Relaxed structures: Fm-3m Pt(100) on Pnma PtGe(101)

12 cells of Pt(100) on 3 of PtGe(101), with [011] along [10-1]; the film is strained by +0.4% and +0.1% in the plane and −0.3% along its normal. The learned potential PET-MAD placed the film on the substrate, for up to three pairs of terminations. DFT then relaxed up to 6 Å on each side of the interface, with the rest of the substrate held and the rest of the film rigid, and the same atoms of each slab alone.

The interface (Ge36Pt108), relaxed in r2SCAN+rVV10:
144
Lattice="0 8.3815 0 -11.1385 0 0 0 0 36" pbc="T T F"
Ge -8.353 0.291 6.542
Ge -4.64 0.291 6.542
Ge -0.927 0.291 6.542
Ge -8.354 5.196 7.104
Ge -4.641 5.196 7.104
Ge -0.928 5.196 7.104
Pt -10.215 6.974 7.316
Pt -6.502 6.974 7.316
Pt -2.789 6.974 7.316
Pt -8.353 2.718 7.498
Pt -4.64 2.718 7.498
Pt -0.928 2.718 7.498
Pt -8.356 0.26 9.047
Pt -4.643 0.26 9.047
Pt -0.931 0.26 9.047
Ge -10.21 2.047 8.993
Ge -6.497 2.047 8.993
Ge -2.784 2.047 8.993
Pt -10.214 4.578 8.976
Pt -6.501 4.578 8.976
Pt -2.788 4.578 8.976
Ge -10.21 7.001 9.792
Ge -6.497 7.001 9.792
Ge -2.784 7.001 9.792
Ge -8.355 4.773 10.643
Ge -4.642 4.773 10.643
Ge -0.929 4.773 10.643
Ge -8.352 1.355 11.385
Ge -4.64 1.355 11.385
Ge -0.927 1.355 11.385
Pt -10.21 3.06 11.484
Pt -6.497 3.06 11.484
Pt -2.785 3.06 11.484
Pt -8.354 7.241 11.552
Pt -4.641 7.241 11.552
Pt -0.928 7.241 11.552
Pt -10.186 0.587 13.13
Pt -6.519 0.587 13.13
Pt -2.784 0.605 13.083
Pt -8.353 4.784 13.094
Pt -4.645 4.811 13.102
Pt -0.922 4.812 13.102
Ge -10.167 6.49 13.342
Ge -6.539 6.49 13.342
Ge -2.784 6.506 13.264
Ge -10.166 3.102 13.973
Ge -6.538 3.101 13.973
Ge -2.783 3.094 13.957
Ge -4.652 0.89 14.729
Ge -0.914 0.89 14.729
Ge -8.351 0.836 14.832
Pt -4.649 3.378 15.564
Pt -0.917 3.38 15.564
Ge -4.63 5.832 15.591
Ge -0.928 5.833 15.592
Pt -2.779 7.582 15.616
Pt -8.352 3.398 15.658
Pt -10.208 7.512 15.742
Pt -6.489 7.511 15.742
Ge -8.349 5.815 16.076
Pt -4.54 1.065 17.115
Pt -1.014 1.067 17.115
Pt -2.78 5.104 17.141
Pt -8.347 0.911 17.225
Pt -10.369 4.998 17.352
Pt -6.329 4.998 17.351
Ge -10.197 2.53 17.55
Ge -6.498 2.528 17.547
Ge -2.777 2.756 17.686
Ge -2.772 7.586 18.133
Ge -10.786 7.512 18.166
Ge -5.894 7.507 18.165
Pt -4.25 5.996 19.418
Pt -1.29 5.99 19.409
Pt -9.686 0.638 19.697
Pt -6.99 0.64 19.691
Pt -4.19 3.269 19.658
Pt -1.348 3.265 19.653
Pt -9.71 3.408 19.722
Pt -6.965 3.41 19.721
Pt -4.186 0.48 19.768
Pt -1.35 0.475 19.768
Pt -9.646 6.127 19.792
Pt -7.032 6.128 19.793
Pt -2.768 4.761 21.575
Pt -11.132 1.949 21.719
Pt -5.544 1.95 21.719
Pt -2.768 1.93 21.7
Pt -8.338 1.99 21.725
Pt -5.502 4.745 21.694
Pt -0.036 4.745 21.692
Pt -2.768 7.45 21.682
Pt -11.133 7.502 21.733
Pt -5.542 7.504 21.732
Pt -8.338 7.558 21.742
Pt -8.338 4.74 21.776
Pt -4.154 0.542 23.665
Pt -1.383 0.542 23.665
Pt -9.734 0.561 23.674
Pt -6.941 0.561 23.674
Pt -4.143 3.349 23.662
Pt -1.394 3.349 23.662
Pt -9.751 3.352 23.695
Pt -6.925 3.352 23.696
Pt -9.74 6.143 23.692
Pt -6.936 6.144 23.692
Pt -4.147 6.123 23.673
Pt -1.39 6.122 23.672
Pt -11.122 1.949 25.622
Pt -8.337 1.949 25.622
Pt -5.553 1.949 25.622
Pt -2.768 1.949 25.622
Pt -11.122 4.743 25.622
Pt -8.337 4.743 25.622
Pt -5.553 4.743 25.622
Pt -2.768 4.743 25.622
Pt -11.122 7.536 25.622
Pt -8.337 7.536 25.622
Pt -5.553 7.536 25.622
Pt -2.768 7.536 25.622
Pt -9.729 0.552 27.576
Pt -6.944 0.552 27.576
Pt -4.159 0.552 27.576
Pt -1.375 0.552 27.576
Pt -9.729 3.345 27.576
Pt -6.944 3.345 27.576
Pt -4.159 3.345 27.576
Pt -1.375 3.345 27.576
Pt -9.729 6.139 27.576
Pt -6.944 6.139 27.576
Pt -4.159 6.139 27.576
Pt -1.375 6.139 27.576
Pt -11.12 1.951 29.481
Pt -8.335 1.951 29.481
Pt -5.551 1.951 29.481
Pt -2.766 1.951 29.481
Pt -11.12 4.745 29.481
Pt -8.335 4.745 29.481
Pt -5.551 4.745 29.481
Pt -2.766 4.745 29.481
Pt -11.12 7.538 29.481
Pt -8.335 7.538 29.481
Pt -5.551 7.538 29.481
Pt -2.766 7.538 29.481

The strained slab of Fm-3m Pt(100) alone (Pt72), relaxed in r2SCAN+rVV10:
72
Lattice="0 8.3815 0 -11.1385 0 0 0 0 23.04" pbc="T T F"
Pt -9.725 0.541 6.69
Pt -6.941 0.541 6.69
Pt -4.156 0.541 6.69
Pt -1.371 0.541 6.69
Pt -9.725 3.335 6.69
Pt -6.941 3.335 6.69
Pt -4.156 3.335 6.69
Pt -1.371 3.335 6.69
Pt -9.725 6.128 6.69
Pt -6.941 6.128 6.69
Pt -4.156 6.128 6.69
Pt -1.372 6.128 6.69
Pt -11.118 1.938 8.604
Pt -8.333 1.938 8.604
Pt -5.548 1.938 8.604
Pt -2.764 1.938 8.604
Pt -11.118 4.732 8.604
Pt -8.333 4.732 8.604
Pt -5.548 4.732 8.604
Pt -2.764 4.732 8.604
Pt -11.118 7.526 8.604
Pt -8.333 7.526 8.604
Pt -5.548 7.526 8.604
Pt -2.764 7.526 8.604
Pt -9.726 0.541 10.546
Pt -6.941 0.541 10.546
Pt -4.157 0.54 10.546
Pt -1.372 0.54 10.546
Pt -9.726 3.334 10.546
Pt -6.941 3.334 10.546
Pt -4.157 3.334 10.546
Pt -1.372 3.334 10.546
Pt -9.726 6.128 10.546
Pt -6.941 6.128 10.546
Pt -4.157 6.128 10.546
Pt -1.372 6.128 10.546
Pt -11.118 1.937 12.494
Pt -8.334 1.937 12.494
Pt -5.549 1.937 12.494
Pt -2.765 1.937 12.494
Pt -11.118 4.731 12.494
Pt -8.334 4.731 12.494
Pt -5.549 4.731 12.494
Pt -2.765 4.731 12.494
Pt -11.118 7.525 12.494
Pt -8.334 7.525 12.494
Pt -5.549 7.525 12.494
Pt -2.765 7.525 12.494
Pt -9.725 0.54 14.448
Pt -6.941 0.54 14.448
Pt -4.156 0.54 14.448
Pt -1.371 0.54 14.448
Pt -9.725 3.333 14.448
Pt -6.941 3.333 14.448
Pt -4.156 3.333 14.448
Pt -1.371 3.333 14.448
Pt -9.725 6.127 14.448
Pt -6.941 6.127 14.448
Pt -4.156 6.127 14.448
Pt -1.371 6.127 14.448
Pt -11.117 1.939 16.353
Pt -8.332 1.939 16.353
Pt -5.547 1.939 16.353
Pt -2.763 1.939 16.353
Pt -11.117 4.733 16.353
Pt -8.332 4.733 16.353
Pt -5.547 4.733 16.353
Pt -2.763 4.733 16.353
Pt -11.117 7.527 16.353
Pt -8.332 7.527 16.353
Pt -5.547 7.527 16.353
Pt -2.763 7.527 16.353

The interface (Ge36Pt108), relaxed in r2SCAN+rVV10:
144
Lattice="0 8.3815 0 -11.1385 0 0 0 0 35.84" pbc="T T F"
Ge -10.212 6.091 6.5
Ge -6.499 6.091 6.5
Ge -2.786 6.091 6.5
Pt -10.212 0.187 6.758
Pt -6.499 0.187 6.758
Pt -2.786 0.187 6.758
Pt -8.36 4.451 6.763
Pt -4.647 4.451 6.763
Pt -0.934 4.451 6.763
Ge -10.212 2.659 7.211
Ge -6.5 2.659 7.211
Ge -2.787 2.659 7.211
Ge -8.353 0.407 8.264
Ge -4.64 0.407 8.264
Ge -0.928 0.407 8.264
Ge -8.349 5.336 9.005
Ge -4.636 5.336 9.005
Ge -0.923 5.336 9.005
Pt -8.362 2.807 9.153
Pt -4.649 2.807 9.153
Pt -0.936 2.807 9.153
Pt -10.205 6.993 9.194
Pt -6.492 6.993 9.194
Pt -2.779 6.993 9.194
Pt -8.352 0.38 10.777
Pt -4.639 0.38 10.777
Pt -0.926 0.38 10.777
Pt -10.215 4.567 10.774
Pt -6.502 4.567 10.774
Pt -2.789 4.567 10.774
Ge -10.21 2.086 10.864
Ge -6.497 2.086 10.864
Ge -2.784 2.086 10.864
Ge -10.21 7.055 11.633
Ge -6.497 7.055 11.633
Ge -2.785 7.055 11.633
Ge -8.354 4.807 12.453
Ge -4.641 4.807 12.453
Ge -0.928 4.807 12.453
Ge -4.617 1.412 13.198
Ge -0.966 1.415 13.199
Pt -10.222 3.146 13.24
Pt -6.492 3.14 13.248
Ge -8.359 1.434 13.252
Pt -2.791 3.141 13.29
Pt -4.622 7.313 13.305
Pt -0.944 7.316 13.305
Pt -8.354 7.36 13.292
Pt -8.366 5.017 14.842
Pt -6.427 0.841 14.879
Pt -10.291 0.863 14.856
Pt -4.656 5.023 14.889
Pt -0.93 4.99 14.891
Pt -2.793 0.799 14.958
Ge -10.218 6.69 15.093
Ge -6.535 6.707 15.134
Ge -2.764 6.682 15.278
Ge -10.182 3.265 15.743
Ge -6.545 3.272 15.734
Ge -2.761 3.303 15.786
Ge -4.711 1.125 16.817
Ge -0.948 1.076 16.891
Pt -10.161 7.88 17.207
Pt -4.675 3.602 17.287
Pt -0.882 3.562 17.345
Pt -8.347 3.687 17.305
Pt -6.61 7.878 17.289
Ge -8.423 1.239 17.492
Pt -2.898 7.937 17.463
Ge -4.747 6.102 17.587
Ge -0.49 5.956 18.027
Ge -8.418 6.06 18.048
Pt -1.645 1.638 19.237
Pt -4.424 1.704 19.228
Pt -10.018 1.592 19.403
Pt -10.075 4.366 19.398
Pt -7.157 1.674 19.523
Pt -7.163 4.444 19.646
Pt -1.783 4.465 19.676
Pt -4.447 4.559 19.693
Pt -1.667 7.237 19.715
Pt -4.452 7.321 19.68
Pt -10.001 7.17 19.759
Pt -7.2 7.248 19.806
Pt -3.037 0.375 21.536
Pt -8.66 3.04 21.516
Pt -3.064 3.021 21.541
Pt -0.284 3.004 21.478
Pt -8.638 0.32 21.625
Pt -5.801 0.349 21.607
Pt -0.277 0.317 21.577
Pt -5.82 3.038 21.576
Pt -8.638 5.796 21.665
Pt -0.27 5.797 21.656
Pt -5.829 5.853 21.692
Pt -3.057 5.865 21.686
Pt -10.029 1.684 23.546
Pt -7.23 1.685 23.564
Pt -4.431 1.692 23.573
Pt -1.66 1.686 23.553
Pt -10.025 4.431 23.566
Pt -7.242 4.444 23.573
Pt -1.658 4.442 23.568
Pt -4.443 4.46 23.584
Pt -10.022 7.259 23.564
Pt -7.233 7.274 23.574
Pt -4.436 7.301 23.574
Pt -1.661 7.284 23.563
Pt -8.623 0.279 25.513
Pt -5.839 0.279 25.513
Pt -3.054 0.279 25.513
Pt -0.269 0.279 25.513
Pt -8.623 3.073 25.513
Pt -5.839 3.073 25.513
Pt -3.054 3.073 25.513
Pt -0.269 3.073 25.513
Pt -8.623 5.867 25.513
Pt -5.839 5.867 25.513
Pt -3.054 5.867 25.513
Pt -0.269 5.867 25.513
Pt -10.015 1.676 27.466
Pt -7.23 1.676 27.466
Pt -4.445 1.676 27.466
Pt -1.661 1.676 27.466
Pt -10.015 4.469 27.466
Pt -7.23 4.469 27.466
Pt -4.445 4.469 27.466
Pt -1.661 4.469 27.466
Pt -10.015 7.263 27.466
Pt -7.23 7.263 27.466
Pt -4.445 7.263 27.466
Pt -1.661 7.263 27.466
Pt -8.621 0.281 29.372
Pt -5.837 0.281 29.372
Pt -3.052 0.281 29.372
Pt -0.268 0.281 29.372
Pt -8.621 3.075 29.372
Pt -5.837 3.075 29.372
Pt -3.052 3.075 29.372
Pt -0.268 3.075 29.372
Pt -8.621 5.869 29.372
Pt -5.837 5.869 29.372
Pt -3.052 5.869 29.372
Pt -0.268 5.869 29.372
